Relaxed structures from a DFT study of these cases:
- a 2-atom Pt cluster on bare β-Si3N4(0001)
- a single Pt adatom on bare β-Si3N4(0001)
- a 3-atom Pt cluster on bare β-Si3N4(0001)
- a 4-atom Pt cluster on bare β-Si3N4(0001)
- a 5-atom Pt cluster on bare β-Si3N4(0001)
- a 6-atom Pt cluster on bare β-Si3N4(0001)

They can include metastable forms and reference structures, such as a clean host or a free molecule. Learned potentials proposed many of the starting structures, and made any amorphous part.

A slab (H18N60PtSi45), relaxed in r2SCAN+rVV10 with the first 60 atoms held:
124
Lattice="13.1581 0 0 -6.5791 11.3953 0 0 0 25.8" pbc="T T F"
H 10.907 0.976 2
H 6.859 1.36 2
H 1.971 1.461 2
H 4.328 4.775 2
H 0.28 5.159 2
H 8.55 5.26 2
H -2.251 8.573 2
H 6.859 8.957 2
H 1.971 9.058 2
H 4.547 1.866 2.36
H -0.658 2.726 2.36
H 9.269 3.005 2.36
H -2.032 5.664 2.36
H 5.922 6.525 2.36
H 2.69 6.803 2.36
H 4.547 9.463 2.36
H -0.657 10.323 2.36
H -3.889 10.601 2.36
N 8.772 0 3.197
Si 10.487 0.212 3.197
Si 7.731 1.379 3.197
Si 1.52 2.207 3.197
N -0.204 2.392 3.197
N 4.609 2.426 3.197
N 8.752 2.779 3.197
N 2.193 3.798 3.197
Si 3.908 4.011 3.197
Si 1.152 5.177 3.197
Si 8.099 6.006 3.197
N -1.97 6.225 3.197
N 6.376 6.19 3.197
N 2.173 6.577 3.197
N -4.386 7.597 3.197
Si -2.672 7.809 3.197
Si 7.731 8.975 3.197
Si 1.52 9.804 3.197
N -0.204 9.989 3.197
N 4.609 10.023 3.197
N -4.406 10.375 3.197
N 4.386 0 4.649
N 10.985 1.02 4.649
N 1.97 1.372 4.649
N 6.782 1.406 4.649
Si 5.059 1.591 4.649
Si -1.152 2.42 4.649
Si 9.251 3.586 4.649
N -2.193 3.798 4.649
N 4.406 4.818 4.649
N 0.203 5.205 4.649
N 8.549 5.171 4.649
Si -1.52 5.39 4.649
Si 5.427 6.218 4.649
Si 2.672 7.384 4.649
N 4.386 7.597 4.649
N -2.173 8.617 4.649
N 1.97 8.969 4.649
N 6.782 9.003 4.649
Si 5.059 9.188 4.649
Si -1.152 10.017 4.649
Si -3.908 11.183 4.649
Si 10.512 0.193 6.078
Si 7.763 1.388 6.054
Si 1.494 2.201 6.079
N -0.233 2.343 6.118
N 4.652 2.418 6.115
N 8.744 2.81 6.117
N 2.178 3.793 6.105
Si 3.903 3.985 6.078
Si 1.163 5.204 6.079
Si 8.082 6.023 6.083
N -1.906 6.208 6.128
N 6.357 6.181 6.095
N 2.141 6.631 6.113
N -4.372 7.608 6.11
Si -2.642 7.777 6.082
Si 7.749 8.997 6.073
Si 1.482 9.803 6.073
N -0.242 9.944 6.122
N 4.674 10.032 6.115
N -4.428 10.423 6.115
N 2.208 11.387 6.108
N 6.824 1.258 7.503
N 4.281 4.875 7.49
N 8.623 5.257 7.526
Si 5.356 6.235 7.544
N 6.808 8.88 7.545
N 10.889 1.053 7.571
N 2.078 1.447 7.552
Si 5.106 1.563 7.6
Si 9.239 3.64 7.613
N 10.961 3.785 7.634
N 0.266 5.114 7.575
Si 2.654 7.422 7.634
N 4.364 7.629 7.554
N -2.263 8.605 7.573
N 2.013 9.053 7.553
Si 5.086 9.185 7.629
Si -3.912 11.189 7.643
N -2.194 11.392 7.618
Si -1.141 2.414 7.653
Si -1.475 5.371 7.665
Si -1.182 9.986 7.657
Si 7.899 1.45 8.784
Si 1.431 2.415 8.786
Si 1.46 5.242 8.797
Si -2.755 7.525 8.805
Si 7.959 8.986 8.789
Si 1.327 9.966 8.8
Si 3.871 11.366 8.796
Si 4.126 3.953 8.945
N -0.157 2.421 9.018
N 4.891 2.476 9.016
N 8.55 2.918 9.03
Si 7.919 5.944 8.954
N 6.266 6.175 8.983
N 2.191 6.644 9.046
N 4.641 9.989 9.04
N -4.4 10.356 9.018
N -1.929 6.18 9.061
N -0.248 9.995 9.06
N 8.77 0.028 9.261
N 2.344 3.811 9.267
N 8.728 7.513 9.279
Pt 6.478 4.089 9.432

A slab (H18N60PtSi45), relaxed in PBEsol with the first 60 atoms held:
124
Lattice="13.1581 0 0 -6.5791 11.3953 0 0 0 25.8" pbc="T T F"
H 10.907 0.976 2
H 6.859 1.36 2
H 1.971 1.461 2
H 4.328 4.775 2
H 0.28 5.159 2
H 8.55 5.26 2
H -2.251 8.573 2
H 6.859 8.957 2
H 1.971 9.058 2
H 4.547 1.866 2.36
H -0.658 2.726 2.36
H 9.269 3.005 2.36
H -2.032 5.664 2.36
H 5.922 6.525 2.36
H 2.69 6.803 2.36
H 4.547 9.463 2.36
H -0.657 10.323 2.36
H -3.889 10.601 2.36
N 8.772 0 3.197
Si 10.487 0.212 3.197
Si 7.731 1.379 3.197
Si 1.52 2.207 3.197
N -0.204 2.392 3.197
N 4.609 2.426 3.197
N 8.752 2.779 3.197
N 2.193 3.798 3.197
Si 3.908 4.011 3.197
Si 1.152 5.177 3.197
Si 8.099 6.006 3.197
N -1.97 6.225 3.197
N 6.376 6.19 3.197
N 2.173 6.577 3.197
N -4.386 7.597 3.197
Si -2.672 7.809 3.197
Si 7.731 8.975 3.197
Si 1.52 9.804 3.197
N -0.204 9.989 3.197
N 4.609 10.023 3.197
N -4.406 10.375 3.197
N 4.386 0 4.649
N 10.985 1.02 4.649
N 1.97 1.372 4.649
N 6.782 1.406 4.649
Si 5.059 1.591 4.649
Si -1.152 2.42 4.649
Si 9.251 3.586 4.649
N -2.193 3.798 4.649
N 4.406 4.818 4.649
N 0.203 5.205 4.649
N 8.549 5.171 4.649
Si -1.52 5.39 4.649
Si 5.427 6.218 4.649
Si 2.672 7.384 4.649
N 4.386 7.597 4.649
N -2.173 8.617 4.649
N 1.97 8.969 4.649
N 6.782 9.003 4.649
Si 5.059 9.188 4.649
Si -1.152 10.017 4.649
Si -3.908 11.183 4.649
Si 10.514 0.199 6.087
Si 7.761 1.384 6.061
Si 1.497 2.197 6.087
N -0.233 2.34 6.124
N 4.65 2.42 6.119
N 8.743 2.81 6.123
N 2.176 3.792 6.117
Si 3.901 3.989 6.085
Si 1.157 5.203 6.088
Si 8.087 6.023 6.089
N -1.902 6.209 6.135
N 6.36 6.18 6.101
N 2.138 6.633 6.12
N -4.37 7.611 6.121
Si -2.64 7.781 6.091
Si 7.743 8.996 6.082
Si 1.486 9.799 6.082
N -0.241 9.94 6.129
N 4.677 10.034 6.121
N -4.432 10.424 6.121
N 2.21 11.385 6.119
N 6.815 1.242 7.506
N 4.272 4.884 7.501
N 8.643 5.263 7.531
N 10.883 1.068 7.581
N 2.09 1.443 7.56
Si 5.097 1.566 7.606
Si 9.236 3.635 7.621
N 10.96 3.784 7.65
N 0.261 5.107 7.587
Si 5.367 6.233 7.559
Si 2.653 7.412 7.649
N 4.365 7.627 7.569
N -2.264 8.612 7.585
N 6.799 8.871 7.556
N 2.021 9.053 7.566
Si 5.076 9.191 7.642
N -2.196 11.39 7.628
Si -1.131 2.42 7.665
Si -1.482 5.377 7.679
Si -1.173 9.99 7.669
Si -3.913 11.177 7.653
Si 7.869 1.461 8.807
Si 1.44 2.419 8.795
Si 1.469 5.232 8.807
Si -2.763 7.524 8.816
Si 7.959 8.977 8.8
Si 1.33 9.978 8.812
Si 3.859 11.373 8.805
N -0.155 2.426 9.043
N 4.917 2.475 9.038
Si 4.142 3.958 8.964
Si 7.927 5.929 8.97
N 6.264 6.147 9.014
N -4.395 10.352 9.045
N 8.519 2.945 9.05
N -1.931 6.176 9.092
N 2.194 6.644 9.076
N -0.252 10.006 9.088
N 4.629 9.989 9.065
N 8.763 0.046 9.296
N 2.359 3.806 9.298
N 8.723 7.505 9.312
Pt 6.5 4.063 9.428

A slab (H18N60PtSi45), relaxed in rev-vdW-DF2 with the first 60 atoms held:
124
Lattice="13.1581 0 0 -6.5791 11.3953 0 0 0 25.8" pbc="T T F"
H 10.907 0.976 2
H 6.859 1.36 2
H 1.971 1.461 2
H 4.328 4.775 2
H 0.28 5.159 2
H 8.55 5.26 2
H -2.251 8.573 2
H 6.859 8.957 2
H 1.971 9.058 2
H 4.547 1.866 2.36
H -0.658 2.726 2.36
H 9.269 3.005 2.36
H -2.032 5.664 2.36
H 5.922 6.525 2.36
H 2.69 6.803 2.36
H 4.547 9.463 2.36
H -0.657 10.323 2.36
H -3.889 10.601 2.36
N 8.772 0 3.197
Si 10.487 0.212 3.197
Si 7.731 1.379 3.197
Si 1.52 2.207 3.197
N -0.204 2.392 3.197
N 4.609 2.426 3.197
N 8.752 2.779 3.197
N 2.193 3.798 3.197
Si 3.908 4.011 3.197
Si 1.152 5.177 3.197
Si 8.099 6.006 3.197
N -1.97 6.225 3.197
N 6.376 6.19 3.197
N 2.173 6.577 3.197
N -4.386 7.597 3.197
Si -2.672 7.809 3.197
Si 7.731 8.975 3.197
Si 1.52 9.804 3.197
N -0.204 9.989 3.197
N 4.609 10.023 3.197
N -4.406 10.375 3.197
N 4.386 0 4.649
N 10.985 1.02 4.649
N 1.97 1.372 4.649
N 6.782 1.406 4.649
Si 5.059 1.591 4.649
Si -1.152 2.42 4.649
Si 9.251 3.586 4.649
N -2.193 3.798 4.649
N 4.406 4.818 4.649
N 0.203 5.205 4.649
N 8.549 5.171 4.649
Si -1.52 5.39 4.649
Si 5.427 6.218 4.649
Si 2.672 7.384 4.649
N 4.386 7.597 4.649
N -2.173 8.617 4.649
N 1.97 8.969 4.649
N 6.782 9.003 4.649
Si 5.059 9.188 4.649
Si -1.152 10.017 4.649
Si -3.908 11.183 4.649
Si 10.513 0.197 6.093
Si 7.758 1.388 6.07
Si 1.497 2.198 6.093
N -0.234 2.341 6.131
N 4.654 2.419 6.125
N 8.743 2.813 6.128
N 2.179 3.793 6.118
Si 3.905 3.99 6.093
Si 1.159 5.204 6.093
Si 8.085 6.019 6.097
N -1.904 6.208 6.14
N 6.357 6.178 6.108
N 2.14 6.633 6.126
N -4.372 7.608 6.122
Si -2.641 7.781 6.096
Si 7.744 8.997 6.088
Si 1.485 9.8 6.087
N -0.242 9.942 6.134
N 4.677 10.032 6.127
N -4.432 10.425 6.127
N 2.208 11.387 6.12
N 6.82 1.255 7.525
N 4.279 4.874 7.52
N 8.629 5.26 7.55
N 10.885 1.057 7.593
N 2.081 1.448 7.574
Si 5.098 1.566 7.619
Si 9.237 3.636 7.632
N 0.263 5.112 7.596
Si 5.366 6.231 7.571
N 4.365 7.627 7.576
N -2.263 8.608 7.595
N 6.806 8.877 7.569
N 2.014 9.053 7.577
N -2.196 11.389 7.632
Si -1.137 2.413 7.674
N 10.962 3.786 7.652
Si -1.479 5.377 7.687
Si 2.651 7.416 7.658
Si 5.082 9.19 7.652
Si -1.176 9.987 7.677
Si -3.916 11.185 7.664
Si 7.872 1.456 8.838
Si 1.431 2.401 8.832
Si 1.446 5.242 8.842
Si 7.947 8.99 8.835
Si 1.333 9.957 8.847
Si 3.874 11.378 8.841
Si -2.747 7.537 8.85
Si 4.124 3.956 8.991
Si 7.931 5.936 8.997
N 6.268 6.17 9.028
N -0.168 2.42 9.062
N 4.881 2.462 9.058
N 8.557 2.925 9.07
N -1.93 6.173 9.105
N 2.196 6.647 9.09
N -0.255 10.006 9.102
N 4.634 9.982 9.082
N -4.395 10.363 9.063
N 8.767 0.033 9.312
N 2.338 3.808 9.317
N 8.73 7.516 9.328
Pt 6.489 4.065 9.48

A slab (H18N60Pt2Si45), relaxed in r2SCAN+rVV10 with the first 60 atoms held:
125
Lattice="13.1581 0 0 -6.5791 11.3953 0 0 0 25.8" pbc="T T F"
H 10.907 0.976 2
H 6.859 1.36 2
H 1.971 1.461 2
H 4.328 4.775 2
H 0.28 5.159 2
H 8.55 5.26 2
H -2.251 8.573 2
H 6.859 8.957 2
H 1.971 9.058 2
H 4.547 1.866 2.36
H -0.658 2.726 2.36
H 9.269 3.005 2.36
H -2.032 5.664 2.36
H 5.922 6.525 2.36
H 2.69 6.803 2.36
H 4.547 9.463 2.36
H -0.657 10.323 2.36
H -3.889 10.601 2.36
N 8.772 0 3.197
Si 10.487 0.212 3.197
Si 7.731 1.379 3.197
Si 1.52 2.207 3.197
N -0.204 2.392 3.197
N 4.609 2.426 3.197
N 8.752 2.779 3.197
N 2.193 3.798 3.197
Si 3.908 4.011 3.197
Si 1.152 5.177 3.197
Si 8.099 6.006 3.197
N -1.97 6.225 3.197
N 6.376 6.19 3.197
N 2.173 6.577 3.197
N -4.386 7.597 3.197
Si -2.672 7.809 3.197
Si 7.731 8.975 3.197
Si 1.52 9.804 3.197
N -0.204 9.989 3.197
N 4.609 10.023 3.197
N -4.406 10.375 3.197
N 4.386 0 4.649
N 10.985 1.02 4.649
N 1.97 1.372 4.649
N 6.782 1.406 4.649
Si 5.059 1.591 4.649
Si -1.152 2.42 4.649
Si 9.251 3.586 4.649
N -2.193 3.798 4.649
N 4.406 4.818 4.649
N 0.203 5.205 4.649
N 8.549 5.171 4.649
Si -1.52 5.39 4.649
Si 5.427 6.218 4.649
Si 2.672 7.384 4.649
N 4.386 7.597 4.649
N -2.173 8.617 4.649
N 1.97 8.969 4.649
N 6.782 9.003 4.649
Si 5.059 9.188 4.649
Si -1.152 10.017 4.649
Si -3.908 11.183 4.649
Si 10.501 0.181 6.083
Si 7.75 1.402 6.074
Si 1.501 2.219 6.091
N -0.222 2.403 6.099
N 4.668 2.415 6.122
N 8.721 2.832 6.115
N 2.203 3.803 6.12
Si 3.933 3.983 6.083
Si 1.163 5.197 6.075
Si 8.05 6.003 6.077
N 6.326 6.144 6.128
N -1.91 6.238 6.108
N 2.151 6.618 6.114
N -4.378 7.581 6.111
Si -2.657 7.794 6.075
Si 7.756 8.979 6.072
Si 1.502 9.794 6.081
N -0.223 9.936 6.113
N 4.645 10.006 6.121
N -4.401 10.392 6.098
N 2.192 11.39 6.119
N 10.929 1.055 7.497
N 1.973 1.403 7.533
Si -1.248 2.478 7.511
N 10.911 3.852 7.544
N 0.207 5.07 7.537
N 6.82 8.874 7.509
N 4.415 0.002 7.574
N 6.851 1.332 7.566
Si 5.115 1.582 7.649
Si 9.209 3.636 7.635
N 4.304 4.797 7.58
N 8.558 5.255 7.567
Si -1.512 5.409 7.626
N 4.376 7.599 7.64
N -2.279 8.657 7.559
N 2.064 9.026 7.56
Si 5.107 9.17 7.622
Si -1.145 10.005 7.638
Si -3.87 11.223 7.561
Si 5.382 6.184 7.669
Si 2.66 7.369 7.652
Si 8.026 1.435 8.794
Si 3.797 3.699 8.8
Si 1.368 5.119 8.782
Si 7.881 6.195 8.809
Si -2.764 7.593 8.789
Si 1.4 9.995 8.78
Si 7.793 9.095 8.901
Si 10.664 0.196 8.987
Si 1.319 1.979 9.034
N -0.324 2.544 8.991
N -1.981 6.216 9.026
N 2.17 6.493 9.005
N -0.185 10.012 9.019
N 4.908 10.128 9.038
N -4.395 10.438 8.985
N 4.651 2.368 9.052
N 8.8 2.819 9.053
N 6.306 6.181 9.076
N 2.126 3.638 9.273
N 8.728 7.641 9.28
N 2.306 11.389 9.25
Pt -6.284 11.178 9.663
Pt 11.787 1.62 10.375

A slab (H18N60Pt2Si45, net moment 2 μB), relaxed in r2SCAN+rVV10 with the first 60 atoms held:
125
Lattice="13.1581 0 0 -6.5791 11.3953 0 0 0 25.8" pbc="T T F"
H 10.907 0.976 2
H 6.859 1.36 2
H 1.971 1.461 2
H 4.328 4.775 2
H 0.28 5.159 2
H 8.55 5.26 2
H -2.251 8.573 2
H 6.859 8.957 2
H 1.971 9.058 2
H 4.547 1.866 2.36
H -0.658 2.726 2.36
H 9.269 3.005 2.36
H -2.032 5.664 2.36
H 5.922 6.525 2.36
H 2.69 6.803 2.36
H 4.547 9.463 2.36
H -0.657 10.323 2.36
H -3.889 10.601 2.36
N 8.772 0 3.197
Si 10.487 0.212 3.197
Si 7.731 1.379 3.197
Si 1.52 2.207 3.197
N -0.204 2.392 3.197
N 4.609 2.426 3.197
N 8.752 2.779 3.197
N 2.193 3.798 3.197
Si 3.908 4.011 3.197
Si 1.152 5.177 3.197
Si 8.099 6.006 3.197
N -1.97 6.225 3.197
N 6.376 6.19 3.197
N 2.173 6.577 3.197
N -4.386 7.597 3.197
Si -2.672 7.809 3.197
Si 7.731 8.975 3.197
Si 1.52 9.804 3.197
N -0.204 9.989 3.197
N 4.609 10.023 3.197
N -4.406 10.375 3.197
N 4.386 0 4.649
N 10.985 1.02 4.649
N 1.97 1.372 4.649
N 6.782 1.406 4.649
Si 5.059 1.591 4.649
Si -1.152 2.42 4.649
Si 9.251 3.586 4.649
N -2.193 3.798 4.649
N 4.406 4.818 4.649
N 0.203 5.205 4.649
N 8.549 5.171 4.649
Si -1.52 5.39 4.649
Si 5.427 6.218 4.649
Si 2.672 7.384 4.649
N 4.386 7.597 4.649
N -2.173 8.617 4.649
N 1.97 8.969 4.649
N 6.782 9.003 4.649
Si 5.059 9.188 4.649
Si -1.152 10.017 4.649
Si -3.908 11.183 4.649
N 8.781 -0.001 6.114
Si 10.504 0.184 6.079
Si 7.75 1.397 6.071
Si 1.482 2.2 6.074
N -0.237 2.362 6.119
N 4.655 2.421 6.115
N 8.739 2.82 6.109
N 2.191 3.793 6.125
Si 3.924 3.981 6.072
Si 1.169 5.193 6.063
Si 8.074 6 6.076
N 6.347 6.146 6.115
N -1.922 6.216 6.115
N 2.175 6.596 6.111
N -4.383 7.592 6.115
Si -2.653 7.788 6.076
Si 7.751 8.998 6.07
Si 1.482 9.806 6.104
N -0.236 9.962 6.105
N 4.662 10.011 6.116
N -4.426 10.419 6.112
N 6.814 1.318 7.533
N 2.017 1.436 7.546
N 0.243 5.154 7.547
N -2.259 8.638 7.54
N 6.829 8.909 7.546
N 4.38 0.002 7.574
N 10.916 1.011 7.561
Si 5.094 1.564 7.63
Si -1.184 2.398 7.643
Si 9.24 3.59 7.643
N 10.963 3.797 7.598
N 4.304 4.838 7.555
N 8.607 5.233 7.553
Si -1.514 5.38 7.637
Si 5.42 6.199 7.636
Si 2.695 7.453 7.561
N 4.4 7.593 7.595
N 1.989 9.014 7.551
Si 5.1 9.183 7.639
Si -1.149 10.019 7.641
Si -3.902 11.203 7.633
Si 7.969 1.39 8.777
Si 1.339 2.343 8.797
Si 3.896 3.757 8.791
Si 1.355 5.21 8.795
Si 7.923 6.162 8.794
Si -2.684 7.592 8.798
Si -5.192 9.065 8.794
Si 3.847 11.336 8.801
N -0.237 2.432 9.042
N 4.646 2.373 9.042
N 8.747 2.775 9.02
N -1.915 6.207 9.043
N 6.34 6.167 9.042
N 2.183 6.611 9.025
N -0.246 9.987 9.021
N 4.685 9.99 9.044
N -4.402 10.432 9.042
Si 1.362 9.738 9.056
N 2.211 3.796 9.27
N -4.371 7.6 9.261
N 2.193 11.344 9.252
Pt 2.09 8.037 10.461
Pt 1.66 9.605 12.142

A slab (H18N60Pt2Si45), relaxed in PBEsol with the first 60 atoms held:
125
Lattice="13.1581 0 0 -6.5791 11.3953 0 0 0 25.8" pbc="T T F"
H 10.907 0.976 2
H 6.859 1.36 2
H 1.971 1.461 2
H 4.328 4.775 2
H 0.28 5.159 2
H 8.55 5.26 2
H -2.251 8.573 2
H 6.859 8.957 2
H 1.971 9.058 2
H 4.547 1.866 2.36
H -0.658 2.726 2.36
H 9.269 3.005 2.36
H -2.032 5.664 2.36
H 5.922 6.525 2.36
H 2.69 6.803 2.36
H 4.547 9.463 2.36
H -0.657 10.323 2.36
H -3.889 10.601 2.36
N 8.772 0 3.197
Si 10.487 0.212 3.197
Si 7.731 1.379 3.197
Si 1.52 2.207 3.197
N -0.204 2.392 3.197
N 4.609 2.426 3.197
N 8.752 2.779 3.197
N 2.193 3.798 3.197
Si 3.908 4.011 3.197
Si 1.152 5.177 3.197
Si 8.099 6.006 3.197
N -1.97 6.225 3.197
N 6.376 6.19 3.197
N 2.173 6.577 3.197
N -4.386 7.597 3.197
Si -2.672 7.809 3.197
Si 7.731 8.975 3.197
Si 1.52 9.804 3.197
N -0.204 9.989 3.197
N 4.609 10.023 3.197
N -4.406 10.375 3.197
N 4.386 0 4.649
N 10.985 1.02 4.649
N 1.97 1.372 4.649
N 6.782 1.406 4.649
Si 5.059 1.591 4.649
Si -1.152 2.42 4.649
Si 9.251 3.586 4.649
N -2.193 3.798 4.649
N 4.406 4.818 4.649
N 0.203 5.205 4.649
N 8.549 5.171 4.649
Si -1.52 5.39 4.649
Si 5.427 6.218 4.649
Si 2.672 7.384 4.649
N 4.386 7.597 4.649
N -2.173 8.617 4.649
N 1.97 8.969 4.649
N 6.782 9.003 4.649
Si 5.059 9.188 4.649
Si -1.152 10.017 4.649
Si -3.908 11.183 4.649
Si 10.501 0.187 6.092
Si 7.745 1.399 6.082
Si 1.506 2.217 6.099
N -0.22 2.403 6.104
N 4.67 2.416 6.129
N 8.717 2.832 6.121
N 2.205 3.804 6.134
Si 3.936 3.988 6.092
Si 1.16 5.194 6.083
Si 8.052 5.999 6.085
N 6.325 6.142 6.136
N -1.907 6.242 6.113
N 2.15 6.617 6.119
N -4.376 7.578 6.123
Si -2.656 7.799 6.083
Si 7.754 8.975 6.078
Si 1.506 9.79 6.09
N -0.222 9.934 6.119
N 4.646 10.008 6.128
N -4.402 10.389 6.104
N 2.192 11.39 6.133
N 10.928 1.064 7.508
N 1.978 1.402 7.544
Si -1.241 2.487 7.523
N 10.906 3.856 7.548
N 0.198 5.059 7.545
N 6.816 8.856 7.516
N 4.414 0.003 7.586
N 6.847 1.327 7.578
Si 9.206 3.625 7.647
N 4.305 4.804 7.592
N 8.559 5.25 7.579
Si -1.521 5.416 7.635
N -2.283 8.669 7.568
N 2.074 9.019 7.57
Si 5.104 9.175 7.633
Si -1.137 10.011 7.648
Si -3.874 11.214 7.573
Si 5.109 1.589 7.662
Si 5.391 6.189 7.683
Si 2.659 7.354 7.664
N 4.375 7.601 7.656
Si 8.034 1.423 8.804
Si 3.789 3.697 8.81
Si 1.366 5.103 8.792
Si 7.882 6.201 8.821
Si -2.771 7.596 8.797
Si 1.404 9.998 8.787
Si 7.779 9.089 8.919
Si 10.674 0.21 9.008
N -0.324 2.567 9.016
N -1.984 6.213 9.05
N 2.174 6.482 9.028
N -0.187 10.02 9.045
N -4.414 10.45 9.012
Si 1.315 1.966 9.053
N 4.652 2.365 9.081
N 8.811 2.813 9.08
N 6.301 6.193 9.107
N 4.939 10.138 9.063
N 2.121 3.625 9.305
N 8.727 7.646 9.316
N 2.319 11.382 9.28
Pt -6.299 11.164 9.665
Pt 11.808 1.619 10.39

A slab (H18N60Pt2Si45), relaxed in rev-vdW-DF2 with the first 60 atoms held:
125
Lattice="13.1581 0 0 -6.5791 11.3953 0 0 0 25.8" pbc="T T F"
H 10.907 0.976 2
H 6.859 1.36 2
H 1.971 1.461 2
H 4.328 4.775 2
H 0.28 5.159 2
H 8.55 5.26 2
H -2.251 8.573 2
H 6.859 8.957 2
H 1.971 9.058 2
H 4.547 1.866 2.36
H -0.658 2.726 2.36
H 9.269 3.005 2.36
H -2.032 5.664 2.36
H 5.922 6.525 2.36
H 2.69 6.803 2.36
H 4.547 9.463 2.36
H -0.657 10.323 2.36
H -3.889 10.601 2.36
N 8.772 0 3.197
Si 10.487 0.212 3.197
Si 7.731 1.379 3.197
Si 1.52 2.207 3.197
N -0.204 2.392 3.197
N 4.609 2.426 3.197
N 8.752 2.779 3.197
N 2.193 3.798 3.197
Si 3.908 4.011 3.197
Si 1.152 5.177 3.197
Si 8.099 6.006 3.197
N -1.97 6.225 3.197
N 6.376 6.19 3.197
N 2.173 6.577 3.197
N -4.386 7.597 3.197
Si -2.672 7.809 3.197
Si 7.731 8.975 3.197
Si 1.52 9.804 3.197
N -0.204 9.989 3.197
N 4.609 10.023 3.197
N -4.406 10.375 3.197
N 4.386 0 4.649
N 10.985 1.02 4.649
N 1.97 1.372 4.649
N 6.782 1.406 4.649
Si 5.059 1.591 4.649
Si -1.152 2.42 4.649
Si 9.251 3.586 4.649
N -2.193 3.798 4.649
N 4.406 4.818 4.649
N 0.203 5.205 4.649
N 8.549 5.171 4.649
Si -1.52 5.39 4.649
Si 5.427 6.218 4.649
Si 2.672 7.384 4.649
N 4.386 7.597 4.649
N -2.173 8.617 4.649
N 1.97 8.969 4.649
N 6.782 9.003 4.649
Si 5.059 9.188 4.649
Si -1.152 10.017 4.649
Si -3.908 11.183 4.649
Si 10.505 0.187 6.099
Si 7.746 1.4 6.087
Si 1.505 2.213 6.106
N -0.223 2.4 6.11
N 4.67 2.415 6.134
N 8.719 2.833 6.126
N 2.204 3.802 6.135
Si 3.936 3.987 6.097
Si 1.161 5.194 6.088
Si 8.052 6 6.091
N 6.324 6.143 6.141
N -1.907 6.239 6.12
N 2.151 6.619 6.126
N 8.78 7.581 6.124
Si -2.656 7.798 6.089
Si 7.751 8.979 6.086
Si 1.505 9.791 6.095
N -0.224 9.935 6.125
N 4.649 10.007 6.134
N -4.402 10.393 6.11
N 2.194 11.391 6.133
N 10.93 1.056 7.526
Si -1.24 2.48 7.535
N 6.82 8.87 7.534
N 4.415 0.003 7.59
N 6.85 1.33 7.587
N 1.971 1.402 7.561
N 10.909 3.853 7.558
N 4.307 4.8 7.602
N 0.206 5.065 7.558
N 8.557 5.252 7.589
Si -1.514 5.413 7.646
N -2.281 8.659 7.581
N 2.066 9.025 7.583
Si 5.104 9.176 7.645
Si -3.874 11.216 7.584
Si 5.112 1.588 7.67
Si 9.205 3.629 7.656
Si 5.389 6.186 7.691
Si 2.657 7.364 7.675
N 4.375 7.599 7.66
Si -1.141 10.005 7.658
Si 8.013 1.434 8.839
Si 3.806 3.709 8.845
Si 1.355 5.119 8.828
Si -2.753 7.6 8.834
Si 1.4 9.983 8.824
Si 7.886 6.181 8.856
Si 7.784 9.088 8.943
Si 10.665 0.206 9.032
N -0.322 2.567 9.031
N 2.175 6.496 9.048
N -4.391 10.437 9.027
Si 1.324 1.975 9.079
N 4.652 2.36 9.095
N 8.807 2.82 9.095
N -1.977 6.206 9.068
N 6.299 6.194 9.12
N -0.196 10.016 9.063
N 4.91 10.125 9.083
N 2.129 3.639 9.323
N 8.732 7.637 9.331
N 2.303 11.386 9.297
Pt -6.287 11.172 9.716
Pt 11.778 1.639 10.427
